Relaxed structures: CuZn(110) on Sr2TiO4(001) (K2NiF4 structure)

The metal film is strained to fit the substrate, and the learned potential PET-MAD placed it. DFT then relaxed the substrate's upper half and the film's two nearest planes, with the rest of the film rigid.

The strained film alone (16 Cu and 16 Zn atoms), relaxed in r2SCAN+rVV10:
32
Lattice="3.875 3.875 0 -7.7499 3.875 0 0 0 30.7534" pbc="T T F"
Zn -5.8 5.779 18.628
Zn -2.889 2.869 18.701
Zn -0.959 4.814 18.703
Zn -3.862 7.717 18.701
Cu -0.466 2.395 18.976
Cu -5.309 3.364 18.976
Cu 1.46 4.321 18.976
Cu -3.384 5.288 18.976
Cu -1.923 3.839 20.932
Cu -6.755 4.818 20.896
Cu 0.015 5.777 20.93
Cu -4.839 6.735 20.895
Zn -1.431 1.411 21.048
Zn -2.412 6.266 21.048
Zn 0.498 3.357 21.058
Zn -4.341 4.321 21.059
Cu -0.434 2.351 23.115
Zn -2.856 2.836 23.115
Cu -5.278 3.32 23.115
Cu 1.504 4.289 23.115
Zn -0.918 4.773 23.115
Cu -3.34 5.257 23.115
Zn -5.762 5.742 23.115
Zn -3.824 7.679 23.115
Zn -1.403 1.382 25.17
Zn 0.535 3.32 25.17
Cu -1.887 3.804 25.17
Zn -4.309 4.289 25.17
Cu -6.731 4.773 25.17
Cu 0.05 5.742 25.17
Zn -2.371 6.226 25.17
Cu -4.793 6.71 25.17

The substrate's slab alone (24 O, 12 Sr and 6 Ti atoms), relaxed in r2SCAN+rVV10:
42
Lattice="3.875 3.875 0 -7.7499 3.875 0 0 0 30.7534" pbc="T T F"
O 0.001 0.003 5.5
O -3.874 3.878 5.5
O 0.001 3.878 5.5
Sr -1.941 1.934 5.659
Sr 1.934 1.934 5.659
Sr -1.941 5.809 5.659
Ti -3.876 3.873 7.447
Ti -0.001 3.873 7.447
Ti 3.874 3.873 7.447
O -0.004 1.936 7.457
O -5.814 3.872 7.456
O -1.939 3.872 7.456
O 1.936 3.872 7.456
O -3.879 5.811 7.457
O -0.004 5.811 7.457
Sr -1.937 1.938 9.307
Sr 1.937 1.937 9.307
Sr -1.937 5.812 9.307
O 0 0 9.466
O -3.875 3.875 9.466
O 0 3.875 9.466
O -1.938 1.938 11.768
O 1.937 1.938 11.768
O -1.938 5.813 11.768
Sr 0 0 11.917
Sr -3.875 3.875 11.917
Sr 0 3.875 11.917
O -3.875 1.938 13.768
Ti -1.937 1.937 13.778
O 0 1.938 13.768
Ti 1.938 1.937 13.778
O -5.813 3.876 13.768
O -1.938 3.876 13.768
O 1.937 3.875 13.768
O -3.875 5.813 13.768
Ti -1.937 5.812 13.778
Sr 0 -0.001 15.554
Sr -3.875 3.874 15.554
Sr 0 3.874 15.554
O -1.938 1.939 15.723
O 1.937 1.939 15.723
O -1.938 5.814 15.723

The strained film alone (16 Cu and 16 Zn atoms), relaxed in r2SCAN+rVV10:
32
Lattice="3.875 3.875 0 -7.7499 3.875 0 0 0 30.7534" pbc="T T F"
Zn -2.816 2.755 17.734
Zn -0.879 4.692 17.734
Zn -5.722 5.661 17.734
Zn -3.785 7.598 17.734
Cu -0.394 2.27 17.997
Cu -5.238 3.239 17.997
Cu 1.543 4.208 17.997
Cu -3.3 5.176 17.997
Cu -1.85 3.725 19.97
Cu -6.694 4.694 19.97
Cu 0.088 5.662 19.97
Cu -4.756 6.631 19.97
Zn -1.366 1.303 20.072
Zn 0.572 3.24 20.072
Zn -4.272 4.209 20.072
Zn -2.334 6.146 20.072
Cu -0.397 2.271 22.143
Zn -2.818 2.756 22.143
Cu -5.24 3.24 22.143
Cu 1.541 4.209 22.143
Zn -0.881 4.693 22.143
Cu -3.303 5.178 22.143
Zn -5.725 5.662 22.143
Zn -3.787 7.599 22.143
Zn -1.365 1.303 24.198
Zn 0.572 3.24 24.198
Cu -1.85 3.724 24.198
Zn -4.272 4.209 24.198
Cu -6.693 4.693 24.198
Cu 0.088 5.662 24.198
Zn -2.334 6.146 24.198
Cu -4.756 6.63 24.198
